Relaxed structures from a DFT study of one Ru atom on free-standing pristine graphene, at 4% biaxial tension

They can include metastable forms and reference structures, such as a clean host or a free molecule. Learned potentials proposed many of the starting structures, and made any amorphous part.

A slab (C72Ru), relaxed in r2SCAN+rVV10:
73
Lattice="15.3176 0 0 -7.6588 13.2655 0 0 0 14" pbc="T T F"
C 6.366 0.749 6.182
C 8.917 0.749 6.182
C 11.467 0.749 6.181
C 1.258 0.774 6.181
C 3.82 0.752 6.182
C 14.013 0.752 6.181
C -0.018 1.495 6.181
C 2.533 1.494 6.181
C 5.092 1.487 6.182
C 7.643 1.486 6.182
C 10.19 1.486 6.182
C 12.741 1.487 6.181
C -0.019 2.963 6.181
C 2.534 2.963 6.182
C 5.089 2.962 6.182
C 7.642 2.957 6.182
C 10.191 2.957 6.182
C 12.744 2.962 6.182
C -1.298 3.698 6.182
C 1.258 3.698 6.182
C 3.813 3.698 6.182
C 6.363 3.695 6.182
C 8.916 3.692 6.182
C 11.47 3.695 6.182
C -1.296 5.169 6.182
C 1.258 5.172 6.182
C 3.811 5.169 6.182
C 6.362 5.166 6.182
C 8.917 5.166 6.182
C 11.472 5.166 6.182
C -2.57 5.902 6.182
C -0.017 5.907 6.182
C 2.532 5.907 6.182
C 5.085 5.902 6.182
C 7.64 5.901 6.182
C 10.193 5.901 6.182
C -2.567 7.377 6.182
C -0.016 7.378 6.182
C 2.532 7.378 6.182
C 5.083 7.377 6.181
C 7.641 7.37 6.181
C 10.192 7.369 6.182
C -3.839 8.112 6.182
C -1.293 8.115 6.182
C 1.258 8.115 6.182
C 3.808 8.115 6.181
C 6.354 8.112 6.181
C 8.916 8.09 6.181
C -3.825 9.577 6.181
C -1.29 9.588 6.182
C 1.258 9.591 6.182
C 3.806 9.588 6.181
C 6.34 9.577 6.18
C 8.917 9.574 6.164
C -5.11 10.319 6.165
C -2.563 10.322 6.182
C -0.015 10.328 6.182
C 2.53 10.328 6.182
C 5.078 10.322 6.181
C 7.625 10.319 6.164
C -5.11 11.81 6.164
C -2.563 11.807 6.182
C -0.015 11.801 6.182
C 2.53 11.801 6.181
C 5.079 11.807 6.18
C 7.625 11.81 6.163
C -1.291 12.541 6.182
C 1.258 12.538 6.182
C 3.806 12.541 6.181
C -6.401 12.556 6.164
C -3.825 12.552 6.181
C 6.34 12.552 6.18
Ru 8.915 11.066 7.837

A slab (C72Ru), relaxed in r2SCAN+rVV10:
73
Lattice="15.3176 0 0 -7.6588 13.2655 0 0 0 14" pbc="T T F"
C 1.266 0.705 6.164
C 3.843 0.708 6.181
C 6.377 0.719 6.182
C 8.925 0.722 6.183
C 11.474 0.719 6.182
C 14.008 0.708 6.181
C -0.025 1.45 6.164
C 2.558 1.45 6.164
C 5.104 1.453 6.182
C 7.653 1.459 6.183
C 10.198 1.459 6.183
C 12.746 1.453 6.182
C -0.025 2.941 6.165
C 2.558 2.941 6.164
C 5.104 2.939 6.182
C 7.653 2.933 6.183
C 10.198 2.933 6.183
C 12.746 2.939 6.182
C -1.31 3.683 6.181
C 1.266 3.687 6.164
C 3.843 3.683 6.181
C 6.377 3.672 6.182
C 8.925 3.669 6.183
C 11.473 3.672 6.182
C -1.296 5.148 6.182
C 3.829 5.148 6.182
C 6.375 5.145 6.182
C 8.925 5.146 6.183
C 11.475 5.145 6.182
C 1.267 5.171 6.181
C -2.568 5.884 6.182
C -0.009 5.891 6.182
C 2.542 5.891 6.182
C 5.1 5.884 6.182
C 7.651 5.882 6.183
C 10.199 5.882 6.183
C -2.565 7.358 6.183
C -0.01 7.36 6.182
C 2.543 7.36 6.182
C 5.098 7.358 6.183
C 7.651 7.354 6.183
C 10.2 7.354 6.183
C -3.839 8.092 6.183
C -1.289 8.095 6.183
C 1.266 8.095 6.182
C 3.821 8.095 6.183
C 6.372 8.092 6.183
C 8.925 8.089 6.183
C -3.837 9.562 6.182
C -1.287 9.565 6.183
C 1.267 9.569 6.183
C 3.82 9.565 6.183
C 6.37 9.562 6.182
C 8.925 9.562 6.182
C -5.116 10.297 6.182
C -2.561 10.299 6.182
C -0.008 10.304 6.183
C 2.541 10.304 6.183
C 5.094 10.299 6.182
C 7.648 10.297 6.182
C -5.117 11.766 6.181
C -2.558 11.774 6.182
C -0.007 11.775 6.183
C 2.54 11.775 6.183
C 5.091 11.773 6.182
C 7.65 11.766 6.181
C -6.393 12.486 6.181
C -3.83 12.509 6.181
C -1.284 12.512 6.182
C 1.266 12.512 6.183
C 3.817 12.512 6.182
C 6.363 12.509 6.181
Ru 1.266 2.195 7.836

A slab (C72Ru, net moment 2 μB), relaxed in r2SCAN+rVV10:
73
Lattice="15.3176 0 0 -7.6588 13.2655 0 0 0 14" pbc="T T F"
Ru 7.583 13.134 6.263
C 7.279 11.262 6.593
C 6.112 11.936 6.592
C 7.575 10.081 7.225
C 4.942 11.601 7.224
C 14.185 1.001 7.408
C 3.785 12.482 7.449
C -6.228 12.786 7.41
C 11.53 0.707 7.497
C 12.825 1.506 7.527
C 6.295 9.42 7.494
C 8.916 9.52 7.45
C 5.008 10.163 7.494
C -5.155 10.34 7.499
C -5.11 11.861 7.53
C 8.965 0.732 7.621
C 10.258 1.458 7.586
C 10.252 2.94 7.629
C 12.801 2.984 7.641
C 11.516 3.698 7.646
C 7.655 7.32 7.637
C 10.215 7.362 7.63
C -3.851 8.131 7.62
C 8.934 8.072 7.591
C -3.868 9.614 7.588
C 2.51 10.29 7.639
C -2.582 10.35 7.633
C 2.522 11.775 7.592
C 1.266 12.528 7.632
C -3.818 12.579 7.646
C 3.883 0.8 7.684
C 6.416 0.755 7.673
C 1.409 0.933 7.662
C 5.155 1.508 7.695
C 7.694 1.479 7.656
C 2.662 1.611 7.703
C 0.101 1.688 7.66
C 7.696 2.945 7.668
C 2.62 3.05 7.734
C 5.15 2.973 7.712
C 0.062 3.112 7.7
C 3.879 3.736 7.733
C 6.42 3.687 7.697
C 8.972 3.675 7.655
C -1.25 3.764 7.679
C 1.329 3.795 7.732
C 6.403 5.145 7.702
C 8.962 5.142 7.662
C -1.274 5.22 7.69
C 1.294 5.229 7.732
C 3.847 5.181 7.737
C 11.504 5.172 7.658
C -2.556 5.935 7.668
C -0.002 5.947 7.709
C 2.561 5.923 7.736
C 5.114 5.875 7.724
C 7.676 5.87 7.673
C 10.226 5.891 7.653
C 5.078 7.313 7.715
C -2.568 7.404 7.654
C -0.019 7.405 7.696
C 2.529 7.367 7.724
C 6.343 8.008 7.651
C -1.299 8.139 7.668
C 1.252 8.119 7.702
C 3.792 8.055 7.715
C 3.762 9.499 7.652
C -1.306 9.609 7.658
C 1.244 9.584 7.675
C -0.03 10.333 7.665
C -2.558 11.823 7.651
C -0.014 11.802 7.658
C -1.275 12.549 7.664

A slab (C72Ru), relaxed in r2SCAN+rVV10:
73
Lattice="15.3176 0 0 -7.6588 13.2655 0 0 0 14" pbc="T T F"
C 1.291 0.747 6.164
C 3.838 0.744 6.184
C 6.386 0.738 6.192
C 8.931 0.738 6.195
C 11.479 0.744 6.191
C 14.026 0.747 6.169
C 0 1.492 6.168
C 2.576 1.489 6.183
C 5.11 1.478 6.19
C 7.658 1.474 6.195
C 10.207 1.478 6.194
C 12.741 1.489 6.189
C 0 2.976 6.188
C 2.562 2.954 6.188
C 5.108 2.951 6.192
C 7.659 2.951 6.196
C 10.209 2.95 6.195
C 12.755 2.954 6.191
C -1.276 3.697 6.191
C 1.275 3.696 6.189
C 3.834 3.689 6.191
C 6.385 3.688 6.195
C 8.932 3.688 6.196
C 11.483 3.689 6.194
C -1.277 5.165 6.194
C 1.277 5.165 6.193
C 3.831 5.163 6.194
C 6.384 5.159 6.195
C 8.933 5.159 6.196
C 11.486 5.163 6.195
C -2.556 5.9 6.195
C 0 5.9 6.195
C 2.555 5.9 6.195
C 5.105 5.897 6.195
C 7.658 5.894 6.195
C 10.212 5.897 6.195
C -2.554 7.371 6.194
C 0 7.374 6.196
C 2.553 7.371 6.196
C 5.104 7.367 6.194
C 7.659 7.367 6.192
C 10.214 7.368 6.192
C -3.828 8.104 6.191
C -1.275 8.109 6.195
C 1.275 8.109 6.197
C 3.827 8.104 6.195
C 6.382 8.102 6.191
C 8.935 8.103 6.189
C -3.825 9.579 6.187
C -1.274 9.58 6.194
C 1.274 9.58 6.196
C 3.825 9.579 6.193
C 6.383 9.571 6.187
C 8.934 9.572 6.184
C -5.097 10.314 6.182
C -2.551 10.317 6.189
C 0 10.317 6.195
C 2.55 10.317 6.195
C 5.096 10.314 6.189
C 7.658 10.292 6.183
C -5.083 11.779 6.18
C -2.548 11.79 6.188
C 0 11.793 6.195
C 2.548 11.79 6.194
C 5.082 11.779 6.187
C 7.658 11.776 6.164
C -6.368 12.522 6.162
C -3.821 12.524 6.183
C -1.273 12.53 6.192
C 1.272 12.53 6.195
C 3.82 12.524 6.191
C 6.367 12.521 6.167
Ru 0.002 0.001 7.838
